Relaxed point defects in Ni5Ge2 (P63cm)

Each is one defect in a periodic cell, named by the atoms that it adds and removes. Nearby atoms may have rearranged, and its site needn't be the most stable one. Unless it was free, the lattice is the bulk crystal's, which may come from another functional.

One interstitial C atom (CGe24Ni60), relaxed in r2SCAN with the lattice free:
85
Lattice="-3.3645 -5.8332 -0.0121 -6.7596 0.0177 -0.0064 -0.0231 -0.0366 -24.6331" pbc="T T T"
Ge -9.017 -3.945 -23.801
Ge -5.668 -1.973 -23.8
Ge -2.24 -0.048 -23.793
Ni -6.762 -3.947 -22.902
Ni -3.399 -1.999 -22.942
Ni -4.305 -4.296 -22.567
Ni -7.707 -1.649 -22.567
Ni -4.932 -0.057 -22.559
Ni -8.883 -3.724 -21.411
Ni -5.533 -2.234 -21.41
Ni -2.526 -0.052 -21.401
Ge -6.782 -0.05 -21.042
Ge -6.771 -3.96 -20.357
Ge -3.395 -2.018 -20.417
Ni -4.691 -0.116 -20.053
Ni -4.424 -4.085 -20.049
Ni -1.094 -1.859 -20.046
Ni -8.769 -3.799 -18.835
Ni -5.66 -2.267 -18.828
Ni -2.528 -0.087 -18.801
Ni -6.789 -0.042 -18.562
Ge -4.33 -3.814 -17.724
Ge -4.591 -0.082 -17.686
Ge -1.163 -1.997 -17.638
Ni -6.704 -3.971 -16.948
Ni -3.349 -1.877 -16.619
Ni -4.921 -5.802 -16.484
Ni -9.214 -4.242 -16.394
Ni -5.867 -1.564 -16.409
C -6.111 -4.846 -15.451
Ni -4.73 -3.602 -15.255
Ni -7.956 -2.263 -15.18
Ni -7.653 -5.777 -15.143
Ge -6.705 -0.03 -14.788
Ge -3.371 -1.945 -14.154
Ni -5.463 -5.751 -13.914
Ni -2.389 -4.033 -13.806
Ni -5.685 -1.795 -13.795
Ge -6.846 -3.774 -13.579
Ni -1.507 -2.041 -12.561
Ni -4.632 -3.654 -12.539
Ni -4.236 -0.019 -12.545
Ni -3.388 -5.848 -12.332
Ge -5.569 -5.832 -11.4
Ge -2.299 -3.933 -11.404
Ge -5.621 -1.859 -11.401
Ni -6.741 -3.875 -10.653
Ni -3.369 -1.944 -10.527
Ni -8.244 -5.805 -10.155
Ni -7.657 -1.599 -10.173
Ni -4.302 -4.236 -10.14
Ni -8.859 -3.643 -9.032
Ni -5.475 -2.169 -9.021
Ni -2.502 -0.019 -9.002
Ge -10.108 -5.824 -8.664
Ge -6.739 -3.894 -8.039
Ge -3.364 -1.96 -7.973
Ni -8.023 -5.828 -7.654
Ni -7.769 -1.807 -7.659
Ni -4.422 -4.054 -7.646
Ni -2.133 -3.684 -6.452
Ni -5.49 -2.157 -6.442
Ni -2.485 -0.063 -6.433
Ni -6.748 0.002 -6.162
Ge -7.886 -5.824 -5.295
Ge -4.472 -3.923 -5.289
Ge -7.854 -1.926 -5.289
Ni -6.731 -3.887 -4.406
Ni -3.365 -1.946 -4.416
Ni -9.187 -4.224 -4.056
Ni -5.817 -1.594 -4.044
Ni -1.838 -0.005 -4.037
Ni -4.611 -3.662 -2.902
Ni -8.001 -2.163 -2.904
Ni -4.229 0.002 -2.895
Ge -6.748 0.004 -2.533
Ge -6.735 -3.882 -1.87
Ge -3.358 -1.944 -1.863
Ni -5.436 -5.824 -1.535
Ni -9.072 -4.028 -1.541
Ni -5.695 -1.794 -1.529
Ni -7.614 -5.814 -0.333
Ni -4.582 -3.669 -0.329
Ni -8.001 -2.141 -0.342
Ni -6.747 0.004 -0.037
